Relaxed point defects in YZr4N6 (Cmcm)

Each is one defect in a periodic cell, named by the atoms that it adds and removes. Nearby atoms may have rearranged, and its site needn't be the most stable one. Unless it was free, the lattice is the bulk crystal's, which may come from another functional.

Ti in place of one Y atom (N60TiY9Zr40, net moment 0.6 μB), relaxed in r2SCAN:
110
Lattice="-8.007 -5.357 0 0 -10.714 0 0 -21.428 16.3619" pbc="T T T"
N -8.005 -16.063 0.006
N -6.405 -10.706 0.009
N -3.195 -10.713 0.027
N -4.808 -5.356 0.028
N -1.597 -5.349 0.008
Zr -6.414 -14.658 0.798
Zr -8.005 -9.308 0.811
Zr -4.802 -9.321 0.809
Zr -1.589 -9.302 0.799
Zr -3.2 -3.964 0.808
N -8.005 -13.138 1.291
N -4.799 -13.168 1.37
N -1.6 -13.158 1.356
N -6.402 -7.801 1.356
N -3.203 -7.811 1.37
Zr -8.005 -17.168 2.316
Zr -6.427 -11.886 2.287
Zr -3.215 -11.862 2.265
Zr -4.787 -6.505 2.265
Zr -1.576 -6.53 2.287
N -3.192 -15.719 2.62
N -8.004 -10.352 2.624
N -4.811 -10.362 2.62
N -6.463 -15.654 2.66
N -1.541 -10.299 2.66
Y -6.388 -19.833 4.091
N -8.005 -18.186 4.091
N -4.773 -18.142 4.091
Ti -8.004 -14.564 4.092
Y -4.878 -14.482 4.091
Y -1.615 -14.476 4.091
N -6.559 -12.918 4.091
N -3.229 -12.785 4.091
Y -3.124 -9.125 4.091
N -1.444 -7.56 4.091
N -6.463 -15.655 5.523
N -1.541 -10.299 5.523
N -8.004 -21.066 5.558
N -4.811 -21.076 5.562
N -3.192 -15.719 5.563
Zr -6.426 -22.6 5.896
Zr -8.005 -17.169 5.867
Zr -4.787 -17.219 5.918
Zr -1.576 -17.244 5.896
Zr -3.214 -11.862 5.918
N -6.402 -18.515 6.826
N -3.203 -18.525 6.812
N -4.799 -13.168 6.813
N -1.601 -13.158 6.826
N -8.005 -23.852 6.891
Zr -8.005 -20.022 7.371
Zr -4.802 -20.035 7.374
Zr -1.589 -20.016 7.384
Zr -6.414 -14.659 7.384
Zr -3.2 -14.678 7.374
N -6.405 -21.42 8.174
N -3.195 -21.427 8.155
N -8.005 -16.063 8.177
N -4.808 -16.071 8.155
N -1.597 -16.063 8.174
Zr -8.005 -22.816 8.968
Zr -4.804 -22.822 8.969
Zr -1.598 -22.822 8.955
Zr -6.404 -17.465 8.955
Zr -3.198 -17.465 8.969
N -6.398 -24.331 9.517
N -3.202 -24.331 9.514
N -8.005 -18.971 9.513
N -4.801 -18.973 9.514
N -1.604 -18.974 9.517
Zr -8.005 -25.637 10.441
Zr -4.802 -25.632 10.442
Zr -6.405 -20.275 10.438
Zr -3.2 -20.275 10.442
Zr -1.597 -14.918 10.438
N -6.403 -27.151 10.785
N -8.005 -21.787 10.798
N -4.799 -21.795 10.785
N -1.6 -21.795 10.785
N -3.203 -16.438 10.785
N -6.402 -30.06 12.272
Y -8.005 -28.373 12.272
Y -4.804 -28.372 12.272
N -8.005 -24.702 12.272
N -4.802 -24.704 12.272
N -1.6 -24.703 12.272
Y -6.405 -23.011 12.272
Y -3.198 -23.014 12.272
N -3.2 -19.347 12.272
Y -1.598 -17.654 12.272
N -8.005 -32.501 13.746
N -6.403 -27.151 13.759
N -3.203 -27.152 13.76
N -4.799 -21.795 13.759
N -1.6 -21.795 13.759
Zr -6.405 -30.989 14.107
Zr -3.2 -30.988 14.103
Zr -8.005 -25.637 14.104
Zr -4.802 -25.632 14.103
Zr -1.597 -25.632 14.107
N -8.005 -29.685 15.032
N -4.801 -29.687 15.03
N -1.604 -29.688 15.027
N -6.398 -24.33 15.027
N -3.202 -24.33 15.03
Zr -8.005 -33.53 15.577
Zr -4.805 -33.536 15.576
Zr -6.404 -28.179 15.589
Zr -3.198 -28.179 15.575
Zr -1.598 -22.822 15.589

Ti in place of one Zr atom (N60TiY10Zr39), relaxed in r2SCAN:
110
Lattice="-8.007 -5.357 0 0 -10.714 0 0 -21.428 16.3619" pbc="T T T"
Zr -6.406 -14.675 0.791
Zr -4.805 -9.318 0.792
Zr -1.601 -9.318 0.791
Zr -3.202 -3.961 0.792
Zr 0 -3.961 0.791
N -4.804 -13.167 1.344
N -1.601 -13.165 1.34
N -6.406 -7.808 1.34
N -3.203 -7.81 1.344
N 0 -7.808 1.341
Zr -6.406 -11.86 2.267
Zr -3.202 -11.861 2.266
Zr 0 -11.861 2.265
Zr -4.805 -6.504 2.266
Zr -1.601 -6.503 2.267
N -6.406 -15.701 2.613
N -3.202 -15.7 2.612
N -4.805 -10.343 2.612
N -1.601 -10.344 2.613
N 0 -4.987 2.614
Y -6.405 -19.836 4.107
N -4.804 -18.143 4.097
Y -4.804 -14.472 4.093
Y -1.602 -14.479 4.107
N -6.405 -12.787 4.097
N -3.203 -12.786 4.097
N 0 -12.791 4.096
Y -3.203 -9.115 4.093
Y 0 -9.118 4.097
N -1.602 -7.43 4.097
N -4.802 -21.054 5.579
N -6.406 -15.7 5.577
N -3.205 -15.697 5.579
N 0 -15.701 5.581
N -1.601 -10.343 5.577
Zr -6.42 -22.579 5.938
Zr -4.8 -17.203 5.928
Zr -1.587 -17.222 5.938
Zr 0 -11.862 5.926
Zr -3.207 -11.846 5.928
N -6.406 -18.524 6.846
N 0 -18.523 6.831
N -1.601 -13.167 6.846
N -3.207 -18.522 6.851
N -4.8 -13.165 6.851
Zr -4.797 -20.023 7.397
Zr -1.58 -20.012 7.394
Zr -6.427 -14.655 7.394
Zr -3.21 -14.666 7.397
Zr 0 -14.703 7.419
N -6.431 -21.447 8.201
N -3.21 -21.422 8.188
N 0 -21.418 8.184
N -4.797 -16.065 8.188
N -1.576 -16.09 8.201
Zr -4.853 -22.829 8.976
Zr -1.603 -22.82 8.969
Zr -6.404 -17.463 8.969
Zr -3.154 -17.472 8.976
Ti 0 -17.428 9.035
N -6.432 -24.294 9.529
N -3.203 -24.335 9.523
N -4.804 -18.978 9.523
N -1.575 -18.937 9.529
N 0 -13.619 9.528
Zr -4.81 -25.65 10.434
Zr -6.399 -20.285 10.424
Zr -3.197 -20.293 10.434
Zr 0 -20.23 10.42
Zr -1.608 -14.928 10.424
N 0 -16.505 10.699
N -6.403 -27.146 10.785
N -4.801 -21.793 10.794
N -1.604 -21.789 10.785
N -3.206 -16.436 10.794
Y 0 -23.014 12.247
N -6.411 -30.074 12.258
Y -4.806 -28.386 12.265
N -4.805 -24.711 12.267
N -1.596 -24.717 12.258
Y -6.403 -23.033 12.253
Y -3.201 -23.029 12.265
N -3.202 -19.354 12.267
N 0 -19.351 12.272
Y -1.604 -17.677 12.253
N -6.407 -27.159 13.745
N -3.204 -27.16 13.745
N 0 -27.164 13.729
N -4.803 -21.803 13.745
N -1.6 -21.802 13.745
Zr -6.406 -31.001 14.089
Zr -3.203 -31 14.095
Zr -4.804 -25.643 14.095
Zr -1.601 -25.644 14.089
Zr 0 -20.288 14.098
N -4.806 -29.694 15.012
N -1.601 -29.694 15.018
N -6.406 -24.337 15.018
N -3.201 -24.337 15.012
N 0 -24.341 15.017
Zr -4.805 -33.542 15.567
Zr -6.406 -28.187 15.566
Zr -3.202 -28.185 15.567
Zr 0 -28.184 15.563
Zr -1.601 -22.83 15.566
N -6.407 -32.144 16.356
N -3.203 -32.144 16.359
N -4.804 -26.787 16.359
N -1.6 -26.787 16.356
N 0 -21.43 16.36

Ti in place of one N atom (N59TiY10Zr40, net moment 0.6 μB), relaxed in r2SCAN:
110
Lattice="-8.007 -5.357 0 0 -10.714 0 0 -21.428 16.3619" pbc="T T T"
N -6.395 -10.75 0.047
N -3.208 -10.736 0
N -4.799 -5.379 0
N -1.612 -5.393 0.047
Zr -6.41 -14.666 0.771
Zr -4.82 -9.333 0.773
Zr -1.597 -9.309 0.771
Zr -3.187 -3.976 0.773
Zr 0 -3.951 0.793
N -4.815 -13.182 1.36
N -1.607 -13.176 1.356
N 0 -7.862 1.395
N -6.4 -7.819 1.356
N -3.192 -7.825 1.36
Zr 0 -11.857 2.25
Zr -6.413 -11.83 2.211
Zr -3.208 -11.845 2.248
Zr -4.799 -6.488 2.248
Zr -1.594 -6.473 2.211
N -6.407 -15.711 2.593
N -3.227 -15.7 2.628
N -1.6 -10.354 2.593
N -4.78 -10.343 2.628
N 0 -4.991 2.633
Y 0 -9.098 4.013
Y -6.404 -19.824 4.064
N -4.805 -18.143 4.078
Y -4.81 -14.456 4.056
Y -1.603 -14.467 4.064
N -6.41 -12.777 4.078
N -3.202 -12.786 4.078
N 0 -12.784 4.074
Y -3.197 -9.099 4.056
N -1.597 -7.42 4.078
N -4.812 -21.054 5.546
N -6.414 -15.675 5.543
N -3.195 -15.697 5.546
N -1.593 -10.318 5.543
N 0 -15.696 5.554
Zr -6.401 -22.559 5.878
Zr -4.81 -17.205 5.892
Zr -1.606 -17.202 5.878
Zr -3.197 -11.848 5.892
Zr 0 -11.838 5.884
N -6.399 -18.51 6.801
N -3.2 -18.514 6.812
N -4.807 -13.157 6.812
N -1.608 -13.153 6.801
N 0 -18.471 6.896
Zr -4.789 -20.007 7.329
Zr -3.218 -14.65 7.329
Zr -1.61 -20.023 7.364
Zr -6.397 -14.666 7.364
Zr 0 -14.64 7.361
N -3.194 -21.415 8.146
N -4.813 -16.058 8.146
N 0 -10.698 8.149
N -6.405 -21.397 8.215
N -1.602 -16.04 8.215
Zr -1.578 -22.824 8.936
Zr -6.429 -17.467 8.936
Zr 0 -17.501 8.88
Zr -4.796 -22.84 8.955
Zr -3.211 -17.483 8.955
N 0 -13.607 9.436
N -6.423 -24.31 9.512
N -3.241 -24.31 9.479
N -4.766 -18.953 9.479
N -1.584 -18.953 9.512
Zr -6.253 -20.272 10.237
Zr -1.754 -14.915 10.237
Zr -4.833 -25.677 10.42
Zr -3.174 -20.32 10.42
Zr 0 -20.254 10.421
N -6.419 -27.169 10.773
N -4.756 -21.825 10.768
N -1.588 -21.812 10.773
N -3.251 -16.468 10.768
N -6.499 -30.137 12.234
Ti 0 -25.999 12.168
N -1.508 -24.78 12.234
Y 0 -22.924 12.244
Y -4.853 -28.442 12.271
N -4.74 -24.781 12.261
Y -3.154 -23.085 12.271
N -3.267 -19.424 12.261
N 0 -19.395 12.272
Y -6.306 -23.152 12.357
Y -1.701 -17.795 12.357
N 0 -27.256 13.646
N -6.409 -27.181 13.738
N -3.218 -27.199 13.75
N -4.789 -21.842 13.75
N -1.598 -21.824 13.738
Zr -3.218 -31.066 14.103
Zr -4.789 -25.709 14.103
Zr 0 -20.298 14.127
Zr -6.378 -31.103 14.337
Zr -1.629 -25.746 14.337
N -4.776 -29.687 15.016
N -1.62 -29.719 14.988
N -6.387 -24.362 14.988
N -3.231 -24.33 15.016
N 0 -24.348 15.056
Zr -4.778 -33.607 15.594
Zr -6.416 -28.215 15.573
Zr -3.229 -28.25 15.594
Zr 0 -28.17 15.591
Zr -1.591 -22.858 15.573
N 0 -21.436 16.345
